Relaxed surfaces of Nb2O4BrCl (Pmn21)

Miller indices refer to the conventional cell with roughly a = 3.6 Å, b = 18.9 Å, c = 3.9 Å. A slab's termination, or an adsorbate's site, needn't be the most stable one. Unless it was free, the lattice is the bulk crystal's, which may come from another functional.

A (010) slab (2 Br, 2 Cl, 4 Nb and 8 O atoms), relaxed in r2SCAN+rVV10:
16
Lattice="3.6534 0 0 0 3.8709 0 0 0 31.15" pbc="T T F"
Cl 0 3.824 7.38
O 1.827 1.887 9.091
Nb 1.827 0.096 9.27
O 0 3.755 10.066
O 1.827 0.079 11.354
Nb 0 3.727 12.138
O 0 1.936 12.308
Br 1.827 0.016 14.197
Br 0 1.951 16.953
O 1.827 0.001 18.842
Nb 1.827 1.792 19.012
O 0 2.014 19.796
O 1.827 1.819 21.084
Nb 0 2.032 21.88
O 0 3.822 22.059
Cl 1.827 1.888 23.77

A (010) slab (4 Br, 4 Cl, 8 Nb and 16 O atoms), relaxed in r2SCAN+rVV10 with the first 16 atoms held:
32
Lattice="3.6534 0 0 0 3.8709 0 0 0 49.9329" pbc="T T F"
Br 0 1.951 16.948
O 1.827 0.001 18.839
Nb 1.827 1.792 19.007
O 0 2.014 19.791
O 1.827 1.819 21.079
Nb 0 2.033 21.875
O 0 3.822 22.056
Cl 1.827 1.887 23.76
Cl 0 3.822 26.173
O 1.827 1.887 27.877
Nb 1.827 0.097 28.058
O 0 3.755 28.854
O 1.827 0.079 30.142
Nb 0 3.727 30.926
O 0 1.936 31.094
Br 1.827 0.016 32.985
Cl 0 3.824 7.38
O 1.827 1.887 9.091
Nb 1.827 0.096 9.27
O 0 3.755 10.066
O 1.827 0.079 11.354
Nb 0 3.727 12.138
O 0 1.936 12.308
Br 1.827 0.016 14.197
Br 0 1.951 35.736
O 1.827 0.001 37.625
Nb 1.827 1.792 37.795
O 0 2.014 38.579
O 1.827 1.819 39.867
Nb 0 2.032 40.663
O 0 3.822 40.842
Cl 1.827 1.888 42.553
